Relaxed structures: Ta(110) on Hf-ended SrHfO3(010) (orthorhombic perovskite structure)

The metal film is strained to fit the substrate, and the learned potential PET-MAD placed it. DFT then relaxed the substrate's upper half and the film's two nearest planes, with the rest of the film rigid.

The substrate's slab alone (8 Hf, 24 O and 8 Sr atoms), relaxed in r2SCAN+rVV10:
40
Lattice="5.7537 5.781 0 -5.7537 5.781 0 0 0 26.8523" pbc="T T F"
O -0.382 3.041 5.5
O -2.494 5.931 5.5
O 3.259 5.931 5.5
O -0.383 8.822 5.5
Sr -0.099 5.559 5.641
Sr -2.777 8.449 5.641
Sr 2.976 8.449 5.641
Sr -0.099 11.34 5.641
O 1.665 4.096 7.228
O -4.542 6.987 7.228
O 1.212 6.987 7.228
O 1.665 9.878 7.228
Hf 0.007 2.865 7.483
Hf -2.884 5.756 7.483
Hf 2.87 5.756 7.483
Hf 0.007 8.646 7.483
O -1.626 1.633 7.822
O -1.251 4.524 7.822
O 4.503 4.524 7.822
O -1.626 7.414 7.822
O 0.381 2.854 9.566
O -3.257 5.745 9.567
O 2.495 5.746 9.569
O 0.381 8.636 9.566
Sr -0.056 0.096 9.7
Sr -2.82 2.985 9.7
Sr 2.933 2.983 9.702
Sr -0.057 5.876 9.698
O -1.503 1.518 11.324
O -1.374 4.408 11.313
O 4.379 4.405 11.316
O -1.5 7.296 11.317
Hf 0.061 2.915 11.499
Hf -2.936 5.804 11.498
Hf 2.816 5.807 11.501
Hf 0.059 8.696 11.499
O 1.337 1.357 11.779
O -4.213 4.246 11.788
O 1.54 4.245 11.79
O 1.338 7.135 11.784

The substrate's slab alone (8 Hf, 24 O and 8 Sr atoms), relaxed in r2SCAN+rVV10:
40
Lattice="5.7537 5.781 0 -5.7537 5.781 0 0 0 26.8523" pbc="T T F"
O -0.382 3.041 5.5
O -2.494 5.931 5.5
O 3.259 5.931 5.5
O -0.383 8.822 5.5
Sr -0.099 5.559 5.641
Sr -2.777 8.449 5.641
Sr 2.976 8.449 5.641
Sr -0.099 11.34 5.641
O 1.665 4.096 7.228
O -4.542 6.987 7.228
O 1.212 6.987 7.228
O 1.665 9.878 7.228
Hf 0.007 2.865 7.483
Hf -2.884 5.756 7.483
Hf 2.87 5.756 7.483
Hf 0.007 8.646 7.483
O -1.626 1.633 7.822
O -1.251 4.524 7.822
O 4.503 4.524 7.822
O -1.626 7.414 7.822
O 0.384 2.862 9.562
O -3.264 5.752 9.561
O 2.49 5.752 9.561
O 0.384 8.643 9.562
Sr -0.06 0.102 9.686
Sr -2.82 2.993 9.685
Sr 2.934 2.993 9.685
Sr -0.06 5.884 9.686
O -1.488 1.511 11.303
O -1.396 4.402 11.305
O 4.357 4.402 11.305
O -1.488 7.293 11.303
Hf 0.057 2.924 11.493
Hf -2.94 5.814 11.493
Hf 2.814 5.814 11.493
Hf 0.057 8.705 11.493
O 1.364 1.398 11.789
O -4.249 4.29 11.787
O 1.505 4.29 11.787
O 1.364 7.179 11.789

The strained film alone (36 Ta atoms), relaxed in r2SCAN+rVV10:
36
Lattice="5.7537 5.781 0 -5.7537 5.781 0 0 0 26.8523" pbc="T T F"
Ta 0.379 0.966 13.965
Ta -1.539 2.893 13.965
Ta 1.657 3.535 13.965
Ta -3.457 4.82 13.965
Ta -0.261 5.462 13.965
Ta 2.936 6.104 13.965
Ta -2.178 7.389 13.965
Ta 1.018 8.031 13.965
Ta -0.9 9.958 13.965
Ta 0.056 3.211 16.274
Ta 3.253 3.853 16.274
Ta -1.861 5.138 16.274
Ta 1.335 5.78 16.274
Ta 4.532 6.422 16.274
Ta -3.779 7.065 16.274
Ta -0.583 7.707 16.274
Ta 2.614 8.35 16.274
Ta 0.696 10.277 16.274
Ta 0.374 0.958 18.624
Ta -1.544 2.885 18.624
Ta 1.653 3.528 18.624
Ta -3.462 4.812 18.624
Ta -0.265 5.454 18.624
Ta 2.931 6.097 18.624
Ta -2.183 7.382 18.624
Ta 1.014 8.024 18.624
Ta -0.904 9.951 18.624
Ta 0.055 3.206 20.954
Ta 3.251 3.849 20.954
Ta -1.863 5.133 20.954
Ta 1.333 5.776 20.954
Ta 4.53 6.418 20.954
Ta -3.781 7.06 20.954
Ta -0.585 7.703 20.954
Ta 2.612 8.345 20.954
Ta 0.694 10.272 20.954
